Relaxed surfaces of YTaIr2Sb2 (I-42d)

Miller indices refer to the conventional cell with roughly a = 6.3 Å, c = 12.8 Å. A slab's termination, or an adsorbate's site, needn't be the most stable one. Unless it was free, the lattice is the bulk crystal's, which may come from another functional.

A (112) slab (12 Ir, 12 Sb, 6 Ta and 6 Y atoms), relaxed in r2SCAN with the first 12 atoms held:
36
Lattice="7.7916 0 0 0 8.982 0 0 0 24.5029" pbc="T T F"
Sb 7.765 4.491 11.32
Sb 3.869 6.736 11.32
Sb 0.053 0 11.376
Sb 3.949 2.245 11.376
Ir 1.398 2.392 12.146
Ir 5.294 8.836 12.146
Ir 5.125 4.637 12.385
Ir 1.229 6.59 12.385
Y 2.615 0 13.183
Y 6.51 2.245 13.183
Ta 2.615 4.491 13.183
Ta 6.51 6.736 13.183
Sb 2.662 4.432 7.788
Sb 6.558 6.796 7.788
Sb 2.535 0.019 7.86
Sb 6.431 2.227 7.86
Ir 0.142 4.299 8.589
Ir 4.037 6.928 8.589
Ir 7.73 0.134 8.71
Ir 3.834 2.112 8.71
Ta 1.32 2.249 9.516
Y 5.211 4.525 9.497
Y 1.316 6.702 9.497
Ta 5.216 8.978 9.516
Sb 1.262 2.28 15.011
Sb 5.157 8.948 15.011
Sb 5.302 4.538 15.092
Sb 1.406 6.69 15.092
Ir 2.727 4.356 15.78
Ir 6.623 6.871 15.78
Ir 2.536 0.119 16.048
Ir 6.432 2.126 16.048
Ta 0.019 0.021 16.579
Ta 3.915 2.225 16.579
Y 0.068 4.466 16.989
Y 3.963 6.762 16.989

A (110) slab (12 Ir, 12 Sb, 6 Ta and 6 Y atoms), relaxed in r2SCAN:
36
Lattice="7.7916 0 0 -2.6145 7.3399 0 0 0 26.82" pbc="T T F"
Sb 1.211 1.999 7.63
Sb 3.784 5.543 7.567
Y 1.231 7.332 7.721
Ir -1.348 6.16 7.932
Ta -1.315 3.696 8.007
Ir 3.94 2.899 8.07
Sb 5.23 1.739 10.035
Ir 0.045 2.879 9.958
Ta 2.606 3.66 10.021
Y -2.57 7.321 9.978
Sb 0.039 5.536 10.104
Ir 2.513 6.337 10.165
Ir 3.82 2.618 12.131
Sb 1.262 1.847 12.288
Y 6.48 3.662 12.31
Sb 3.94 5.48 12.266
Ta 1.305 7.338 12.29
Ir -1.203 6.531 12.431
Ir 2.693 6.531 14.389
Sb 5.158 1.847 14.532
Y 2.584 3.662 14.51
Ta -2.59 7.338 14.53
Sb 0.044 5.48 14.554
Ir -0.076 2.618 14.689
Sb 3.935 5.536 16.716
Ir -1.382 6.337 16.655
Sb 1.334 1.739 16.785
Ta -1.29 3.66 16.799
Y 1.326 7.321 16.842
Ir 3.941 2.879 16.862
Ir 0.044 2.899 18.75
Ta 2.58 3.696 18.813
Ir 2.548 6.16 18.888
Y 5.127 7.332 19.099
Sb 5.107 1.999 19.19
Sb -0.112 5.543 19.253

A (102) slab (20 Ir, 20 Sb, 10 Ta and 10 Y atoms), relaxed in r2SCAN:
60
Lattice="6.3512 0 0 0 17.9865 0 0 0 24.5861" pbc="T T F"
Sb 3.004 4.603 7.567
Sb 3.043 8.951 7.59
Sb 3.162 0.011 7.702
Y 0.005 0.074 7.707
Sb 3.247 13.338 7.724
Y 0.041 13.367 7.671
Ir 4.928 2.6 7.904
Ir 4.943 6.79 7.947
Ta 0.027 4.616 8.003
Ta 0.006 8.962 7.983
Ir 4.583 15.695 8.03
Ir 4.757 10.999 8.076
Sb 0.039 15.678 9.947
Sb 0.079 2.197 10.048
Y 3.229 2.285 9.96
Y 3.197 6.738 10.014
Ir 1.541 9.125 9.959
Ta 3.164 11.224 10.039
Ir 1.734 13.465 9.998
Ta 3.171 15.739 10.02
Ir 1.356 4.528 10.136
Sb 0.014 11.297 10.097
Ir 1.544 17.855 10.144
Sb 0.023 6.809 10.165
Ir 4.778 15.891 12.124
Ta 6.337 0.001 12.231
Y 6.329 13.493 12.25
Sb 3.177 0.059 12.285
Ir 4.97 2.26 12.293
Sb 3.177 4.46 12.301
Sb 3.162 8.961 12.295
Y 6.329 9.013 12.336
Ir 4.551 11.253 12.293
Sb 3.162 13.544 12.291
Ta 6.337 4.518 12.355
Ir 4.778 6.614 12.462
Ir 1.544 4.651 14.442
Sb 0.023 15.697 14.421
Ir 1.356 17.978 14.45
Sb 0.079 2.322 14.538
Sb 0.014 11.208 14.489
Ta 3.164 11.282 14.547
Y 3.229 2.234 14.626
Sb 0.039 6.828 14.639
Ta 3.171 6.766 14.566
Ir 1.734 9.041 14.588
Ir 1.541 13.38 14.627
Y 3.197 15.767 14.572
Ir 4.757 11.506 16.51
Ir 4.583 6.811 16.556
Ta 0.006 13.544 16.603
Ir 4.943 15.716 16.639
Ta 0.027 17.89 16.583
Ir 4.928 1.919 16.682
Y 0.005 4.445 16.879
Sb 3.162 4.508 16.884
Y 0.041 9.139 16.916
Sb 3.247 9.168 16.862
Sb 3.043 13.555 16.996
Sb 3.004 17.902 17.019

A (101) slab (8 Ir, 8 Sb, 4 Ta and 4 Y atoms), relaxed in r2SCAN with the first 9 atoms held:
24
Lattice="6.3512 0 0 -3.1756 7.1151 0 0 0 25.7715" pbc="T T F"
Ir -1.381 3.565 11.202
Ta 0 1.432 11.913
Sb 3.176 1.475 11.934
Ir 1.588 6.506 12.438
Y 3.176 4.28 13.334
Sb 0 4.324 13.355
Ir 1.381 2.147 14.044
Sb 3.176 7.086 14.733
Y 3.176 0.014 14.754
Sb -0.234 6.997 7.59
Y 6.156 0.139 7.728
Ir 1.435 5.083 8.626
Y 3.26 2.738 8.949
Sb 0.06 2.831 9.045
Ir 1.546 0.645 10.001
Sb 3.234 5.612 10.481
Ta 0.014 5.729 10.506
Ir -1.652 4.896 15.587
Ta 0.002 2.889 16.104
Sb 3.159 2.752 16.34
Ir 4.945 0.737 16.786
Ta 3.074 5.654 17.344
Sb -0.322 5.955 17.83
Ir 1.38 3.955 17.93

A (001) slab (8 Ir, 8 Sb, 4 Ta and 4 Y atoms), relaxed in r2SCAN:
24
Lattice="6.3512 0 0 0 6.3512 0 0 0 28.0343" pbc="T T F"
Ir 1.897 1.377 8.085
Sb 6.27 6.277 9.072
Y 0.028 3.181 9.173
Sb 3.276 3.337 9.185
Ta 3.22 6.317 9.424
Ir 4.824 1.414 10.881
Ir 1.542 4.984 10.893
Ta 6.348 0.021 12.428
Y 3.173 3.192 12.38
Sb 6.347 3.199 12.37
Sb 3.182 0.019 12.524
Ir 1.399 1.611 14.017
Ir 4.952 4.787 14.017
Sb 3.169 3.194 15.51
Ta 0.003 3.197 15.606
Sb 0.005 0.024 15.664
Y 3.178 0.016 15.654
Ir 4.809 1.809 17.142
Ir 1.528 4.589 17.153
Ta 3.131 3.141 18.611
Sb 3.076 0.161 18.849
Y 6.323 0.005 18.861
Sb 0.081 3.101 18.962
Ir 4.454 4.553 19.949

A (100) slab (16 Ir, 16 Sb, 8 Ta and 8 Y atoms), relaxed in r2SCAN:
48
Lattice="6.3512 0 0 0 12.7343 0 0 0 28.0024" pbc="T T F"
Ir 1.871 10.929 7.998
Ir 4.737 7.864 8.156
Y 3.23 3.169 9.141
Sb 3.232 0.084 9.179
Y 6.348 0.095 9.153
Sb 0.071 3.276 9.18
Sb 3.015 6.234 9.169
Sb 6.344 9.59 9.187
Ta 6.309 6.378 9.41
Ta 3.178 9.496 9.408
Ir 1.521 7.938 10.722
Ir 4.618 11.197 10.848
Ir 4.907 4.763 10.889
Ir 1.614 1.609 10.986
Ta 3.179 0.024 12.372
Ta 0.007 3.191 12.388
Sb 3.162 3.244 12.388
Y 3.159 6.381 12.434
Sb 3.191 9.525 12.449
Y 6.344 9.569 12.423
Sb 0.025 12.714 12.371
Sb 6.317 6.409 12.485
Ir 4.77 1.605 13.753
Ir 1.383 4.788 14.01
Ir 1.793 11.155 13.993
Ir 4.757 7.973 14.25
Sb 3.21 0.042 15.518
Y 0.016 0.014 15.568
Y 3.183 3.201 15.579
Sb 6.335 3.158 15.554
Sb 3.151 6.347 15.632
Ta 6.348 6.391 15.63
Sb 0.014 9.611 15.614
Ta 3.168 9.558 15.614
Ir 1.561 7.976 17.016
Ir 4.619 11.13 17.113
Ir 4.909 4.83 17.154
Ir 1.654 1.571 17.281
Ta 3.218 0.011 18.592
Ta 6.348 3.129 18.595
Sb 3.183 3.223 18.816
Y 3.179 6.463 18.85
Sb 6.295 6.451 18.823
Sb 3.104 9.643 18.822
Sb 0.161 12.601 18.833
Y 6.297 9.536 18.861
Ir 4.789 1.497 19.846
Ir 1.305 4.562 20.005

A (103) slab (24 Ir, 24 Sb, 12 Ta and 12 Y atoms), relaxed in r2SCAN:
72
Lattice="6.3512 0 0 0 22.9173 0 0 0 25.8874" pbc="T T F"
Sb 2.953 12.395 7.917
Ir 4.471 10.215 8.007
Sb 6.233 0.647 8.118
Y 6.194 12.397 8.085
Y 3.044 0.839 8.179
Ir 1.791 3.414 8.717
Sb 6.226 5.42 8.745
Ir 4.914 14.945 8.669
Sb 3.02 16.956 8.72
Ta 0.043 16.87 9.149
Ta 3.261 5.332 9.184
Ir 1.869 7.486 9.525
Ir 5.008 19.053 9.517
Sb 0.051 9.596 9.71
Sb 3.13 21.09 9.7
Ta 0.005 21.251 9.945
Ta 3.184 9.765 9.952
Ir 1.507 11.778 10.397
Ir 4.69 0.265 10.498
Y 0.055 2.673 10.647
Y 3.217 14.163 10.588
Sb 0.064 14.097 10.705
Sb 3.253 2.594 10.783
Ir 1.364 16.358 11.218
Ir 4.564 4.853 11.271
Y 0.089 7.011 11.539
Y 3.224 18.509 11.532
Sb 3.28 7.155 11.724
Sb 0.053 18.628 11.703
Ir 4.82 9.445 11.978
Ir 1.574 20.907 11.979
Ta 3.145 0.007 12.521
Ta 6.347 11.484 12.454
Sb 3.189 11.559 12.514
Sb 0.003 0.096 12.587
Ir 4.952 13.703 12.915
Ir 1.777 2.218 12.973
Sb 3.178 15.825 13.3
Sb 0.013 4.361 13.374
Ta 3.172 4.437 13.433
Ta 6.321 15.914 13.366
Ir 1.644 6.476 13.91
Ir 4.749 17.931 13.909
Sb 0.104 8.766 14.164
Sb 3.229 20.211 14.184
Y 3.265 8.91 14.349
Y 0.048 20.329 14.356
Ir 1.388 11.067 14.617
Ir 4.539 22.48 14.669
Sb 0.077 13.327 15.104
Sb 3.239 1.824 15.182
Y 3.23 13.248 15.24
Y 0.041 1.758 15.3
Ir 1.515 15.655 15.39
Ir 4.683 4.143 15.491
Ta 0.009 6.156 15.935
Ta 3.181 17.587 15.943
Sb 3.227 6.325 16.178
Sb 6.305 17.748 16.187
Ir 5.044 8.435 16.363
Ir 1.833 19.785 16.371
Ta 0.085 10.588 16.703
Ta 3.219 21.968 16.739
Sb 3.051 10.501 17.142
Ir 1.739 0.976 17.218
Ir 4.967 12.507 17.171
Sb 6.195 21.882 17.167
Y 6.219 15.082 17.708
Y 3.019 3.524 17.803
Sb 3.057 15.273 17.769
Ir 1.295 5.705 17.881
Sb 6.129 3.525 17.97

A (111) slab (20 Ir, 20 Sb, 10 Ta and 10 Y atoms), relaxed in r2SCAN with the first 20 atoms held:
60
Lattice="8.982 0 0 -4.491 13.503 0 0 0 25.9045" pbc="T T F"
Ir -2.392 10.557 11.234
Ir 2.392 10.459 11.51
Sb 2.245 5.212 11.885
Sb 6.736 5.304 11.918
Y 0 12.009 11.902
Ta 4.491 12.009 11.902
Ir 0.146 6.808 12.293
Ir 4.345 6.71 12.569
Sb 4.491 1.463 12.944
Sb 0 1.555 12.977
Y -2.245 8.26 12.96
Ta 2.245 8.26 12.96
Ir 6.59 3.058 13.352
Ir 2.392 2.961 13.628
Y 0 4.511 14.019
Ta 4.491 4.511 14.019
Sb -2.245 11.217 14.003
Sb 2.245 11.308 14.035
Ir 4.637 12.812 14.411
Ir -0.146 12.715 14.687
Sb -2.201 6.803 7.754
Sb 2.181 6.955 7.815
Ir 4.658 8.339 8.358
Ir -0.13 8.236 8.462
Y 2.27 9.931 8.647
Sb 4.544 3.109 8.84
Sb -0.011 2.994 8.913
Ta -2.261 9.74 8.888
Ir 2.052 4.638 9.228
Ir 6.884 4.509 9.366
Sb -2.298 12.711 9.585
Ta 0.002 6.042 9.784
Y 4.476 6.043 9.764
Sb 2.273 12.745 9.815
Ir 4.726 0.903 10.264
Ir -0.142 0.73 10.439
Y 2.277 2.178 10.803
Ta 6.755 2.275 10.838
Sb 4.448 8.995 10.906
Sb 0.055 9.094 10.895
Ta 2.243 0.755 15.079
Y 6.74 0.753 15.114
Sb 0.035 7.492 15.089
Sb 4.436 7.635 15.118
Ir 2.085 9.09 15.453
Ir -2.102 8.99 15.723
Ta -0.04 10.539 16.042
Sb 6.696 3.792 16.088
Sb 2.311 3.911 16.152
Y 4.512 10.564 16.314
Ir 4.62 5.352 16.491
Ir -0.109 5.246 16.768
Ta -2.221 6.726 16.941
Y 2.22 6.881 17.329
Ir 2.146 1.614 17.431
Sb -4.435 13.415 17.368
Sb -0.053 13.36 17.357
Ir 6.937 1.661 17.605
Ta 0.034 2.971 17.917
Y 4.528 3.032 18.249

A (213) slab (20 Ir, 20 Sb, 10 Ta and 10 Y atoms), relaxed in r2SCAN with the first 21 atoms held:
60
Lattice="7.7916 0 0 2.5885 13.9639 0 0 0 27.1301" pbc="T T F"
Sb 7.765 2.894 11.781
Ta 9.099 9.868 11.808
Ir 1.398 0.651 12.026
Sb 3.869 5.06 12.371
Y 5.203 12.035 12.398
Ir 5.125 2.755 12.847
Y 6.51 0.238 12.988
Sb 7.844 7.212 13.016
Ir 1.229 4.639 13.36
Ta 2.615 2.404 13.579
Sb 3.949 9.379 13.606
Ir 5.294 6.869 13.72
Sb 7.765 11.56 14.142
Ta 6.51 4.571 14.169
Ir 9.19 9.317 14.387
Sb 3.869 13.726 14.732
Y 2.615 6.737 14.759
Ir 5.125 11.421 15.208
Y 6.51 8.904 15.349
Sb 5.256 1.914 15.376
Ir 9.021 13.305 15.721
Sb 6.397 1.574 7.69
Sb 2.59 3.627 8.255
Y 3.815 10.784 8.283
Ir 10.212 13.303 8.279
Ir 3.79 1.195 8.736
Sb 6.564 6.007 9.006
Ta 7.835 13.031 9.015
Ir 7.909 3.397 9.119
Sb 2.494 8.199 9.383
Ta 1.27 1.152 9.479
Ir 4.083 6.008 9.804
Sb 6.512 10.384 9.902
Y 5.165 3.346 9.974
Ir 7.711 8.064 10.49
Y 1.36 5.531 10.564
Sb 2.673 12.459 10.717
Ir 3.819 9.992 10.959
Ta 5.21 7.744 11.215
Sb 3.925 0.7 11.288
Ir 7.896 12.199 11.393
Ta 2.607 11.077 15.916
Ir 2.694 1.608 16.048
Sb 1.4 4.002 15.981
Sb 5.146 6.194 16.476
Ta 6.498 13.243 16.483
Ir 6.611 4.008 16.69
Sb 9.031 8.387 17.063
Y 7.825 1.417 17.341
Ir 2.512 6.062 17.525
Sb 5.241 10.567 17.8
Y 3.967 3.58 17.91
Ta 7.796 5.803 18.049
Ir 6.428 7.983 18.062
Ir 2.685 10.143 18.305
Sb 9.183 12.553 18.356
Ta 3.92 7.903 18.591
Sb 2.744 0.89 18.846
Ir 6.582 12.557 18.819
Y 7.864 9.905 19.517
